Relaxed structures from a DFT study of Al substituting for Si at the Σ5 (310)[001] symmetric tilt grain boundary in fluorite CoSi2

They can include metastable forms and reference structures, such as a clean host or a free molecule. Learned potentials proposed many of the starting structures, and made any amorphous part.

A periodic cell (AlCo58Si115), relaxed in r2SCAN with the first 30 atoms held:
174
Lattice="10.6311 0 0 0 8.4046 0 0 0 24.8159" pbc="T T T"
Co 2.725 0.786 0.029
Si 3.656 7.072 0.006
Co 8.019 0.847 0.064
Si 0.061 6.964 0.959
Si 1.296 2.67 1.147
Si 9.299 2.707 1.142
Si 6.72 2.503 1.173
Si 3.938 2.69 1.153
Co 5.468 6.508 1.215
Co 7.831 4.404 1.833
Si 4.041 0.046 1.969
Si 6.635 0.032 1.978
Si 9.235 0.237 1.963
Si 1.421 0.259 1.953
Co 2.629 4.325 1.968
Co 8.079 4.057 22.852
Si 1.355 8.123 22.975
Si 9.35 8.109 22.986
Si 1.401 2.174 23.518
Si 9.254 2.189 23.509
Co 5.449 6.568 23.541
Si 6.733 2.352 23.583
Si 3.936 2.537 23.591
Co 0.077 6.292 23.7
Co 10.608 3.738 24.37
Si 6.377 4.64 24.621
Co 4.04 4.792 24.641
Si 8.87 5.306 24.746
Si 1.798 5.151 24.792
Si 7.248 7.15 24.793
Co 5.316 1.776 2.718
Co 10.606 1.853 2.805
Si 1.36 5.997 2.813
Si 9.258 6.001 2.772
Si 3.974 5.971 2.873
Si 6.681 6.01 3.002
Si 6.613 3.485 3.649
Si 9.237 3.533 3.611
Co 2.655 7.718 3.632
Si 1.339 3.512 3.656
Si 3.988 3.476 3.66
Co 8.005 7.727 3.668
Co 10.598 5.199 4.432
Si 1.314 0.986 4.498
Si 3.998 0.983 4.488
Si 6.627 0.978 4.497
Si 9.313 1 4.512
Co 5.305 5.151 4.556
Co 2.667 2.654 5.327
Co 7.949 2.667 5.312
Si 1.321 6.867 5.327
Si 3.978 6.865 5.339
Si 9.303 6.874 5.348
Si 6.64 6.875 5.365
Si 1.33 4.367 6.12
Si 9.285 4.359 6.136
Co 5.311 0.148 6.186
Co 10.627 0.133 6.189
Si 3.969 4.328 6.206
Si 6.65 4.339 6.211
Si 1.329 1.821 7.002
Si 3.985 1.832 7.038
Si 9.28 1.82 7.004
Co 2.645 6.033 7.024
Co 7.974 6.042 7.024
Si 6.64 1.828 7.051
Co 0.01 3.524 7.78
Co 5.322 3.53 7.908
Si 1.315 7.714 7.888
Si 3.992 7.694 7.859
Si 6.621 7.693 7.888
Si 9.29 7.728 7.874
Co 2.641 0.974 8.702
Si 1.3 5.211 8.674
Si 3.935 5.173 8.704
Si 6.711 5.164 8.707
Si 9.335 5.215 8.652
Co 7.957 0.968 8.756
Si 9.305 2.668 9.398
Si 1.293 2.686 9.499
Si 3.909 2.712 9.482
Si 6.657 2.743 9.631
Co 5.321 6.786 9.626
Co 10.601 6.926 9.592
Si 4 0.12 10.298
Si 6.607 0.102 10.377
Co 8.169 4.338 10.385
Co 2.559 4.354 10.438
Si 9.27 0.285 10.56
Al 1.298 0.335 10.659
Co 5.19 1.856 11.135
Si 1.438 6.241 11.128
Si 9.151 6.253 11.137
Si 6.667 5.844 11.192
Si 3.917 6.052 11.181
Co 10.465 2.207 11.296
Co 0.008 4.729 11.884
Si 4.224 3.747 12.203
Si 1.724 3.108 12.302
Co 6.579 3.622 12.264
Si 3.383 1.22 12.366
Si 6.956 1.341 12.427
Si 8.824 3.306 12.439
Co 7.859 7.625 12.449
Co 2.663 7.51 12.559
Si 10.537 1.433 13.336
Si 1.32 5.673 13.544
Co 5.133 1.899 13.627
Si 6.677 5.726 13.579
Si 9.335 5.726 13.556
Si 3.917 5.862 13.608
Co 2.781 3.963 14.23
Co 7.981 4.096 14.401
Si 9.192 8.146 14.357
Si 1.387 8.163 14.373
Si 3.987 8.363 14.4
Si 6.566 8.356 14.385
Si 1.348 2.384 15.175
Si 9.258 2.413 15.22
Co 0.015 6.548 15.207
Co 5.305 6.619 15.154
Si 6.634 2.441 15.281
Si 3.939 2.388 15.422
Co 7.961 0.69 16.037
Si 1.385 4.864 16.013
Co 2.613 0.675 16.087
Si 3.999 4.907 16.062
Si 6.633 4.931 16.098
Si 9.28 4.9 16.079
Co 0.021 3.207 16.843
Si 1.313 7.391 16.913
Si 3.994 7.425 16.918
Si 6.626 7.424 16.91
Si 9.305 7.418 16.897
Co 5.311 3.251 16.977
Si 9.298 1.538 17.726
Co 2.671 5.731 17.726
Si 1.319 1.533 17.757
Si 3.982 1.526 17.782
Si 6.642 1.541 17.75
Co 7.961 5.761 17.761
Si 9.297 4.042 18.539
Si 1.335 4.044 18.553
Si 3.978 4.07 18.636
Si 6.648 4.085 18.621
Co 5.317 8.257 18.61
Co 10.63 8.26 18.577
Co 2.65 2.364 19.437
Co 7.973 2.38 19.429
Si 1.343 6.574 19.425
Si 9.303 6.583 19.427
Si 3.981 6.577 19.463
Si 6.656 6.592 19.475
Si 9.3 0.698 20.227
Co 10.614 4.87 20.216
Si 1.349 0.663 20.251
Si 4.005 0.713 20.305
Si 6.636 0.715 20.284
Co 5.309 4.894 20.335
Si 1.274 3.158 21.07
Si 3.921 3.243 21.113
Si 6.693 3.243 21.118
Si 9.327 3.172 21.086
Co 2.669 7.437 21.174
Co 8.026 7.468 21.164
Si 1.317 5.742 21.849
Si 6.731 5.708 21.901
Si 9.331 5.725 21.915
Co 10.628 1.366 21.961
Co 5.314 1.626 22.036
Si 3.957 5.66 22.06
Co 2.454 4.04 22.779
Si 4.027 8.315 22.783
Si 6.657 8.32 22.755

A periodic cell (AlCo58Si115), relaxed in r2SCAN with the first 30 atoms held:
174
Lattice="10.6311 0 0 0 8.4046 0 0 0 24.8159" pbc="T T T"
Co 2.725 0.786 0.029
Si 3.656 7.072 0.006
Co 8.019 0.847 0.064
Si 0.061 6.964 0.959
Si 1.296 2.67 1.147
Si 9.299 2.707 1.142
Si 6.72 2.503 1.173
Si 3.938 2.69 1.153
Co 5.468 6.508 1.215
Co 7.831 4.404 1.833
Si 4.041 0.046 1.969
Si 6.635 0.032 1.978
Si 9.235 0.237 1.963
Si 1.421 0.259 1.953
Co 2.629 4.325 1.968
Co 8.079 4.057 22.852
Si 1.355 8.123 22.975
Si 9.35 8.109 22.986
Si 1.401 2.174 23.518
Si 9.254 2.189 23.509
Co 5.449 6.568 23.541
Si 6.733 2.352 23.583
Si 3.936 2.537 23.591
Co 0.077 6.292 23.7
Co 10.608 3.738 24.37
Si 6.377 4.64 24.621
Co 4.04 4.792 24.641
Si 8.87 5.306 24.746
Si 1.798 5.151 24.792
Si 7.248 7.15 24.793
Co 5.314 1.775 2.718
Co 10.606 1.852 2.805
Si 1.357 5.995 2.813
Si 9.256 6.002 2.772
Si 3.973 5.971 2.873
Si 6.678 6.008 3.003
Si 6.609 3.486 3.647
Si 9.235 3.534 3.609
Co 2.652 7.718 3.632
Si 1.338 3.509 3.658
Si 3.983 3.473 3.663
Co 8.003 7.726 3.669
Co 10.596 5.197 4.433
Si 1.306 0.982 4.498
Si 3.994 0.982 4.487
Si 6.623 0.977 4.498
Si 9.308 1.003 4.514
Co 5.301 5.149 4.556
Co 2.66 2.646 5.336
Co 7.944 2.671 5.305
Si 1.316 6.866 5.324
Si 3.974 6.862 5.337
Si 6.635 6.875 5.366
Si 9.299 6.873 5.351
Si 1.325 4.364 6.12
Si 9.281 4.358 6.139
Co 5.3 0.146 6.187
Co 10.617 0.132 6.191
Si 3.967 4.321 6.204
Si 6.644 4.341 6.215
Si 1.323 1.811 7.006
Si 6.625 1.838 7.03
Si 9.272 1.828 7.009
Co 2.647 6.025 7.019
Co 7.973 6.046 7.026
Si 3.969 1.815 7.052
Co 0.011 3.521 7.784
Co 5.31 3.523 7.912
Si 1.304 7.696 7.855
Si 3.985 7.688 7.867
Si 6.616 7.696 7.885
Si 9.275 7.744 7.906
Co 2.606 0.937 8.737
Co 7.914 1.006 8.725
Si 1.307 5.205 8.671
Si 3.929 5.165 8.707
Si 6.699 5.169 8.7
Si 9.338 5.219 8.651
Si 9.315 2.663 9.44
Si 1.312 2.687 9.466
Si 3.905 2.692 9.478
Co 5.302 6.785 9.623
Co 0.01 6.92 9.589
Si 6.651 2.755 9.652
Si 3.959 0.093 10.35
Si 6.569 0.117 10.343
Co 2.563 4.336 10.448
Co 8.155 4.364 10.367
Si 1.271 0.291 10.534
Al 9.25 0.323 10.659
Co 5.161 1.849 11.142
Si 1.445 6.237 11.119
Si 9.15 6.251 11.134
Si 6.66 5.852 11.192
Si 3.918 6.044 11.184
Co 0 2.203 11.289
Co 0.019 4.733 11.883
Co 6.591 3.594 12.235
Si 4.249 3.764 12.239
Si 3.379 1.262 12.399
Si 6.975 1.309 12.402
Si 1.753 3.162 12.398
Si 8.853 3.269 12.371
Co 2.648 7.561 12.491
Co 7.835 7.572 12.507
Si 10.572 1.435 13.333
Si 1.319 5.699 13.543
Si 9.328 5.722 13.549
Co 5.172 1.889 13.631
Si 6.677 5.694 13.575
Si 3.913 5.905 13.601
Co 2.793 4.019 14.267
Co 8.001 4.063 14.374
Si 9.194 8.145 14.354
Si 1.394 8.175 14.365
Si 4 8.371 14.398
Si 6.575 8.359 14.394
Si 1.37 2.407 15.181
Si 9.28 2.399 15.211
Co 0.018 6.556 15.202
Co 5.312 6.621 15.152
Si 6.655 2.433 15.289
Si 3.956 2.403 15.414
Co 7.977 0.689 16.045
Si 1.391 4.882 16.028
Co 2.625 0.683 16.076
Si 4.015 4.921 16.079
Si 6.65 4.926 16.08
Si 9.287 4.894 16.061
Co 0.03 3.212 16.841
Si 1.322 7.399 16.909
Si 4.002 7.431 16.919
Si 6.635 7.423 16.905
Si 9.315 7.415 16.897
Co 5.328 3.254 16.975
Si 9.31 1.543 17.728
Co 2.679 5.743 17.736
Co 7.97 5.757 17.75
Si 1.328 1.535 17.753
Si 3.991 1.531 17.777
Si 6.653 1.541 17.752
Si 9.305 4.043 18.536
Si 1.343 4.05 18.552
Si 3.987 4.073 18.632
Si 6.658 4.087 18.623
Co 0.007 8.262 18.576
Co 5.325 8.26 18.608
Co 2.657 2.367 19.433
Co 7.981 2.382 19.43
Si 1.347 6.578 19.428
Si 9.307 6.583 19.423
Si 3.99 6.583 19.468
Si 6.663 6.59 19.468
Si 9.306 0.698 20.226
Co 10.619 4.872 20.216
Si 1.355 0.667 20.251
Si 4.011 0.714 20.303
Si 6.642 0.717 20.284
Co 5.315 4.895 20.334
Si 1.279 3.158 21.068
Si 3.925 3.244 21.112
Si 6.697 3.244 21.117
Si 9.332 3.174 21.087
Co 2.673 7.44 21.177
Co 8.03 7.467 21.16
Si 1.32 5.744 21.849
Si 6.734 5.711 21.9
Si 9.333 5.725 21.914
Co -0.001 1.367 21.961
Co 5.317 1.627 22.035
Si 3.959 5.661 22.058
Co 2.456 4.04 22.777
Si 4.029 8.317 22.784
Si 6.659 8.319 22.753

A periodic cell (AlCo58Si115), relaxed in r2SCAN with the first 30 atoms held:
174
Lattice="10.6311 0 0 0 8.4046 0 0 0 24.8159" pbc="T T T"
Co 2.725 0.786 0.029
Si 3.656 7.072 0.006
Co 8.019 0.847 0.064
Si 0.061 6.964 0.959
Si 1.296 2.67 1.147
Si 9.299 2.707 1.142
Si 6.72 2.503 1.173
Si 3.938 2.69 1.153
Co 5.468 6.508 1.215
Co 7.831 4.404 1.833
Si 4.041 0.046 1.969
Si 6.635 0.032 1.978
Si 9.235 0.237 1.963
Si 1.421 0.259 1.953
Co 2.629 4.325 1.968
Co 8.079 4.057 22.852
Si 1.355 8.123 22.975
Si 9.35 8.109 22.986
Si 1.401 2.174 23.518
Si 9.254 2.189 23.509
Co 5.449 6.568 23.541
Si 6.733 2.352 23.583
Si 3.936 2.537 23.591
Co 0.077 6.292 23.7
Co 10.608 3.738 24.37
Si 6.377 4.64 24.621
Co 4.04 4.792 24.641
Si 8.87 5.306 24.746
Si 1.798 5.151 24.792
Si 7.248 7.15 24.793
Co 5.314 1.775 2.719
Co 10.606 1.854 2.804
Si 1.357 5.994 2.812
Si 9.257 6 2.774
Si 3.976 5.968 2.874
Si 6.676 6.005 3.004
Si 9.232 3.531 3.613
Co 2.656 7.718 3.63
Si 1.343 3.507 3.661
Si 3.984 3.471 3.667
Si 6.612 3.482 3.652
Co 7.999 7.726 3.668
Co 10.597 5.192 4.435
Si 1.317 0.989 4.49
Si 4 0.981 4.493
Si 6.619 0.975 4.503
Si 9.304 1.005 4.505
Co 5.302 5.145 4.562
Co 2.668 2.645 5.342
Co 7.941 2.664 5.318
Si 1.318 6.864 5.313
Si 3.98 6.862 5.336
Si 9.299 6.872 5.339
Si 6.633 6.873 5.366
Si 1.327 4.36 6.125
Si 9.28 4.353 6.139
Co 5.303 0.146 6.2
Co 10.623 0.145 6.167
Si 3.977 4.313 6.219
Si 6.635 4.326 6.225
Si 1.326 1.822 7.015
Si 9.276 1.827 7.012
Co 2.649 6.025 7.009
Co 7.966 6.033 7.018
Si 3.969 1.816 7.072
Si 6.64 1.819 7.06
Co 0.003 3.531 7.797
Si 1.332 7.713 7.808
Si 9.264 7.735 7.822
Co 5.316 3.501 7.941
Si 3.988 7.683 7.875
Si 6.615 7.682 7.895
Si 3.914 5.149 8.706
Si 6.716 5.146 8.706
Si 1.274 5.251 8.654
Si 9.349 5.252 8.652
Co 2.607 0.939 8.758
Co 7.961 0.955 8.768
Si 9.316 2.649 9.437
Si 1.296 2.677 9.493
Si 3.894 2.712 9.543
Co 10.617 7.071 9.539
Co 5.311 6.746 9.621
Si 6.679 2.747 9.671
Si 3.975 0.063 10.34
Si 6.61 0.043 10.369
Co 2.491 4.383 10.404
Co 8.196 4.357 10.369
Si 1.283 0.31 10.585
Si 9.273 0.292 10.59
Co 5.226 1.767 11.121
Si 1.358 6.244 11.094
Si 9.23 6.229 11.097
Si 6.683 5.827 11.187
Si 3.859 6.065 11.171
Co 10.571 2.126 11.294
Co 0.025 4.685 11.953
Co 6.687 3.542 12.239
Al 4.272 3.738 12.221
Si 1.753 3.145 12.342
Si 3.421 1.262 12.385
Si 7.018 1.29 12.399
Si 8.884 3.263 12.406
Co 7.918 7.587 12.434
Co 2.591 7.595 12.464
Si 10.583 1.442 13.366
Si 1.306 5.732 13.548
Co 5.224 1.792 13.634
Si 6.675 5.683 13.558
Si 9.325 5.749 13.55
Si 3.872 5.912 13.588
Co 2.71 4.049 14.302
Co 8.014 4.081 14.385
Si 1.394 8.184 14.378
Si 9.197 8.161 14.354
Si 6.59 8.336 14.381
Si 3.996 8.356 14.394
Co 5.311 6.61 15.134
Si 1.36 2.407 15.202
Si 9.277 2.41 15.23
Co 0.009 6.578 15.215
Si 6.658 2.435 15.276
Si 3.957 2.418 15.363
Co 7.978 0.689 16.044
Si 1.364 4.894 16.044
Co 2.632 0.686 16.074
Si 4 4.919 16.066
Si 6.649 4.929 16.075
Si 9.291 4.906 16.073
Co 0.019 3.214 16.865
Si 1.324 7.408 16.916
Si 4.007 7.431 16.911
Si 6.626 7.427 16.895
Si 9.309 7.421 16.908
Co 5.324 3.259 16.954
Si 6.648 1.545 17.744
Si 9.304 1.542 17.735
Co 2.679 5.749 17.737
Si 1.329 1.537 17.752
Si 3.993 1.54 17.76
Co 7.96 5.764 17.752
Si 9.293 4.05 18.545
Si 1.345 4.054 18.558
Si 3.988 4.074 18.622
Si 6.649 4.087 18.615
Co 0.006 8.265 18.581
Co 5.323 8.264 18.605
Co 2.661 2.369 19.43
Co 7.972 2.384 19.43
Si 1.346 6.58 19.43
Si 9.305 6.586 19.425
Si 3.99 6.586 19.466
Si 6.658 6.595 19.469
Si 9.302 0.702 20.227
Co 10.617 4.874 20.218
Si 1.357 0.671 20.25
Si 4.01 0.716 20.3
Si 6.638 0.718 20.283
Co 5.313 4.896 20.331
Si 1.28 3.159 21.065
Si 3.926 3.246 21.11
Si 6.693 3.246 21.117
Si 9.329 3.175 21.086
Co 2.672 7.442 21.176
Co 8.027 7.469 21.161
Si 1.321 5.745 21.85
Si 6.732 5.711 21.898
Si 9.331 5.727 21.915
Co -0.001 1.367 21.961
Co 5.316 1.627 22.035
Si 3.959 5.663 22.056
Co 2.457 4.04 22.776
Si 4.029 8.318 22.784
Si 6.657 8.32 22.754

A periodic cell (AlCo58Si115), relaxed in r2SCAN with the first 30 atoms held:
174
Lattice="10.6311 0 0 0 8.4046 0 0 0 24.8159" pbc="T T T"
Co 2.725 0.786 0.029
Si 3.656 7.072 0.006
Co 8.019 0.847 0.064
Si 0.061 6.964 0.959
Si 1.296 2.67 1.147
Si 9.299 2.707 1.142
Si 6.72 2.503 1.173
Si 3.938 2.69 1.153
Co 5.468 6.508 1.215
Co 7.831 4.404 1.833
Si 4.041 0.046 1.969
Si 6.635 0.032 1.978
Si 9.235 0.237 1.963
Si 1.421 0.259 1.953
Co 2.629 4.325 1.968
Co 8.079 4.057 22.852
Si 1.355 8.123 22.975
Si 9.35 8.109 22.986
Si 1.401 2.174 23.518
Si 9.254 2.189 23.509
Co 5.449 6.568 23.541
Si 6.733 2.352 23.583
Si 3.936 2.537 23.591
Co 0.077 6.292 23.7
Co 10.608 3.738 24.37
Si 6.377 4.64 24.621
Co 4.04 4.792 24.641
Si 8.87 5.306 24.746
Si 1.798 5.151 24.792
Si 7.248 7.15 24.793
Co 5.314 1.776 2.719
Co 10.605 1.853 2.804
Si 1.359 5.997 2.812
Si 9.255 6.003 2.771
Si 3.973 5.972 2.873
Si 6.677 6.008 3.002
Si 6.609 3.487 3.65
Si 9.234 3.533 3.612
Co 2.653 7.721 3.632
Si 1.337 3.511 3.657
Si 3.984 3.475 3.664
Co 8 7.729 3.667
Co 10.596 5.199 4.43
Si 1.309 0.987 4.496
Si 3.994 0.985 4.49
Si 6.622 0.98 4.501
Si 9.307 1.005 4.511
Co 5.3 5.152 4.557
Co 2.661 2.652 5.334
Co 7.943 2.669 5.315
Si 1.314 6.87 5.319
Si 3.975 6.869 5.339
Si 9.301 6.877 5.342
Si 6.63 6.882 5.362
Si 1.325 4.368 6.119
Si 9.279 4.362 6.134
Co 10.619 0.139 6.185
Co 5.302 0.154 6.193
Si 3.964 4.329 6.206
Si 6.641 4.34 6.214
Si 1.321 1.822 7.007
Si 9.275 1.83 7.015
Co 2.64 6.039 7.017
Co 7.967 6.052 7.014
Si 3.965 1.823 7.054
Si 6.637 1.833 7.056
Co 0.006 3.528 7.783
Co 5.309 3.523 7.911
Si 1.302 7.711 7.857
Si 3.98 7.704 7.871
Si 6.619 7.706 7.888
Si 9.278 7.739 7.869
Si 9.332 5.227 8.637
Co 2.598 0.955 8.741
Si 1.293 5.22 8.662
Si 3.936 5.181 8.694
Si 6.688 5.179 8.688
Co 7.957 0.982 8.768
Si 9.311 2.687 9.446
Si 1.291 2.7 9.496
Si 3.89 2.71 9.479
Si 6.661 2.756 9.639
Co 5.306 6.806 9.611
Co 10.608 6.948 9.588
Co 8.141 4.386 10.346
Si 3.96 0.112 10.355
Si 6.583 0.119 10.371
Co 2.554 4.373 10.419
Si 1.272 0.295 10.531
Si 9.269 0.291 10.557
Co 5.167 1.869 11.13
Si 1.451 6.278 11.095
Si 9.111 6.287 11.116
Si 6.647 5.874 11.18
Si 3.918 6.071 11.173
Co 10.564 2.103 11.275
Co 10.608 4.718 11.693
Co 6.592 3.629 12.223
Si 4.253 3.78 12.191
Si 1.69 3.203 12.337
Si 3.38 1.318 12.404
Si 6.953 1.361 12.418
Si 8.857 3.3 12.357
Co 2.666 7.612 12.458
Co 7.862 7.65 12.451
Si 10.57 1.438 13.361
Al 1.313 5.639 13.514
Si 9.345 5.718 13.523
Co 5.153 1.937 13.633
Si 6.688 5.723 13.56
Si 3.917 5.897 13.587
Co 2.869 3.91 14.227
Co 7.995 4.075 14.359
Si 1.396 8.155 14.373
Si 9.196 8.151 14.362
Si 4 8.375 14.383
Si 6.58 8.369 14.381
Co 5.316 6.625 15.136
Si 1.377 2.389 15.19
Si 9.269 2.407 15.216
Co 10.612 6.556 15.232
Si 6.656 2.442 15.293
Si 3.972 2.367 15.448
Co 7.964 0.694 16.048
Si 1.396 4.867 16.008
Co 2.634 0.663 16.09
Si 4.019 4.905 16.059
Si 6.646 4.928 16.078
Si 9.277 4.887 16.063
Co 0.03 3.204 16.841
Si 1.314 7.388 16.909
Si 4.011 7.416 16.916
Si 6.631 7.42 16.905
Si 9.3 7.421 16.907
Co 5.333 3.252 16.989
Si 9.309 1.538 17.729
Co 2.683 5.729 17.721
Si 1.328 1.526 17.755
Si 3.994 1.523 17.792
Si 6.652 1.537 17.76
Co 7.962 5.753 17.755
Si 1.343 4.044 18.548
Si 9.305 4.039 18.535
Si 3.985 4.069 18.636
Si 6.658 4.086 18.631
Co 0.004 8.258 18.582
Co 5.326 8.252 18.612
Co 2.656 2.364 19.436
Co 7.981 2.379 19.433
Si 1.351 6.571 19.421
Si 9.306 6.579 19.424
Si 3.986 6.575 19.464
Si 6.662 6.588 19.474
Si 9.305 0.697 20.228
Co 10.621 4.868 20.213
Si 1.355 0.663 20.253
Si 4.01 0.71 20.306
Si 6.642 0.714 20.287
Co 5.313 4.893 20.338
Si 1.278 3.156 21.068
Si 3.923 3.242 21.114
Si 6.697 3.241 21.119
Si 9.333 3.172 21.088
Co 2.673 7.435 21.174
Co 8.031 7.465 21.163
Si 1.319 5.743 21.848
Si 6.734 5.708 21.902
Si 9.335 5.723 21.913
Co -0.001 1.365 21.962
Co 5.316 1.625 22.037
Si 3.958 5.659 22.061
Co 2.454 4.04 22.779
Si 4.028 8.315 22.784
Si 6.659 8.319 22.754

A periodic cell (AlCo58Si115), relaxed in r2SCAN with the first 30 atoms held:
174
Lattice="10.6311 0 0 0 8.4046 0 0 0 24.8159" pbc="T T T"
Co 2.725 0.786 0.029
Si 3.656 7.072 0.006
Co 8.019 0.847 0.064
Si 0.061 6.964 0.959
Si 1.296 2.67 1.147
Si 9.299 2.707 1.142
Si 6.72 2.503 1.173
Si 3.938 2.69 1.153
Co 5.468 6.508 1.215
Co 7.831 4.404 1.833
Si 4.041 0.046 1.969
Si 6.635 0.032 1.978
Si 9.235 0.237 1.963
Si 1.421 0.259 1.953
Co 2.629 4.325 1.968
Co 8.079 4.057 22.852
Si 1.355 8.123 22.975
Si 9.35 8.109 22.986
Si 1.401 2.174 23.518
Si 9.254 2.189 23.509
Co 5.449 6.568 23.541
Si 6.733 2.352 23.583
Si 3.936 2.537 23.591
Co 0.077 6.292 23.7
Co 10.608 3.738 24.37
Si 6.377 4.64 24.621
Co 4.04 4.792 24.641
Si 8.87 5.306 24.746
Si 1.798 5.151 24.792
Si 7.248 7.15 24.793
Co 5.315 1.776 2.718
Co 10.606 1.854 2.803
Si 1.359 5.995 2.812
Si 9.257 6.002 2.773
Si 3.975 5.969 2.872
Si 6.679 6.009 3.002
Si 6.612 3.485 3.648
Si 9.235 3.535 3.61
Co 2.656 7.719 3.63
Si 1.34 3.51 3.659
Si 3.985 3.474 3.664
Co 8.001 7.729 3.668
Co 10.597 5.196 4.434
Si 1.316 0.991 4.488
Si 3.998 0.984 4.488
Si 6.622 0.98 4.501
Si 9.304 1.009 4.503
Co 5.304 5.15 4.555
Co 2.665 2.649 5.337
Co 7.945 2.672 5.313
Si 1.32 6.866 5.314
Si 3.981 6.865 5.334
Si 9.301 6.876 5.342
Si 6.635 6.878 5.365
Si 1.327 4.365 6.123
Si 9.283 4.36 6.142
Co 10.624 0.148 6.165
Co 5.303 0.15 6.195
Si 3.975 4.32 6.205
Si 6.643 4.34 6.218
Si 1.323 1.828 7.009
Si 6.637 1.832 7.047
Si 9.281 1.837 7.007
Co 2.656 6.025 7.011
Co 7.969 6.045 7.021
Si 3.966 1.817 7.056
Co 0.011 3.539 7.802
Si 1.333 7.71 7.8
Si 9.271 7.747 7.839
Co 5.313 3.516 7.919
Si 3.987 7.694 7.871
Si 6.617 7.7 7.894
Co 2.595 0.942 8.75
Si 1.302 5.237 8.67
Si 3.935 5.17 8.705
Si 6.702 5.169 8.702
Si 9.354 5.257 8.651
Co 7.955 0.979 8.752
Si 9.311 2.664 9.432
Si 1.293 2.685 9.5
Si 3.889 2.704 9.481
Co 0.013 7.05 9.534
Si 6.668 2.753 9.644
Co 5.309 6.79 9.626
Si 3.972 0.098 10.34
Si 6.61 0.099 10.373
Co 2.55 4.352 10.438
Co 8.176 4.37 10.357
Si 1.279 0.302 10.581
Si 9.279 0.283 10.552
Co 5.172 1.853 11.12
Si 1.371 6.217 11.095
Si 9.245 6.229 11.088
Si 6.705 5.889 11.176
Si 3.893 6.063 11.174
Co 10.547 2.121 11.287
Co 0.021 4.661 11.954
Co 6.579 3.647 12.212
Si 4.243 3.778 12.2
Si 1.753 3.099 12.322
Si 3.379 1.26 12.385
Si 6.965 1.373 12.409
Si 8.821 3.261 12.375
Co 7.935 7.637 12.358
Co 2.598 7.563 12.471
Si 10.557 1.44 13.362
Si 1.318 5.688 13.546
Si 9.322 5.743 13.539
Co 5.136 1.958 13.607
Si 6.67 5.72 13.564
Si 3.88 5.894 13.584
Co 2.786 3.978 14.234
Co 7.991 4.082 14.366
Si 1.383 8.166 14.373
Si 9.197 8.153 14.364
Al 6.571 8.331 14.368
Si 3.976 8.364 14.391
Si 1.355 2.397 15.185
Si 9.265 2.412 15.224
Co 0.016 6.546 15.205
Co 5.257 6.566 15.159
Si 6.655 2.424 15.292
Si 3.942 2.384 15.417
Si 1.387 4.868 16.017
Co 2.61 0.673 16.083
Co 8.015 0.701 16.093
Si 3.99 4.888 16.075
Si 6.63 4.912 16.078
Si 9.277 4.893 16.063
Co 0.026 3.216 16.851
Si 1.314 7.388 16.917
Si 3.992 7.418 16.92
Si 6.622 7.423 16.883
Si 9.316 7.403 16.906
Co 5.313 3.236 16.981
Co 2.667 5.726 17.736
Co 7.955 5.75 17.746
Si 1.321 1.529 17.76
Si 3.981 1.517 17.78
Si 6.649 1.531 17.757
Si 9.32 1.549 17.753
Si 9.295 4.044 18.541
Si 1.338 4.039 18.56
Si 3.981 4.064 18.636
Si 6.648 4.079 18.621
Co 0.005 8.254 18.588
Co 5.318 8.251 18.609
Co 2.654 2.359 19.438
Co 7.975 2.381 19.439
Si 1.345 6.571 19.433
Si 9.299 6.576 19.422
Si 3.982 6.574 19.465
Si 6.658 6.586 19.466
Si 9.303 0.695 20.233
Co 10.615 4.868 20.218
Si 1.354 0.661 20.257
Si 4.009 0.707 20.306
Si 6.637 0.712 20.283
Co 5.311 4.892 20.336
Si 1.277 3.156 21.071
Si 3.922 3.241 21.113
Si 6.693 3.242 21.121
Si 9.329 3.171 21.09
Co 2.672 7.434 21.178
Co 8.025 7.463 21.161
Si 1.317 5.741 21.851
Si 6.731 5.707 21.899
Si 9.331 5.725 21.915
Co -0.001 1.366 21.963
Co 5.315 1.625 22.037
Si 3.959 5.658 22.06
Co 2.455 4.039 22.779
Si 4.028 8.315 22.785
Si 6.658 8.319 22.754
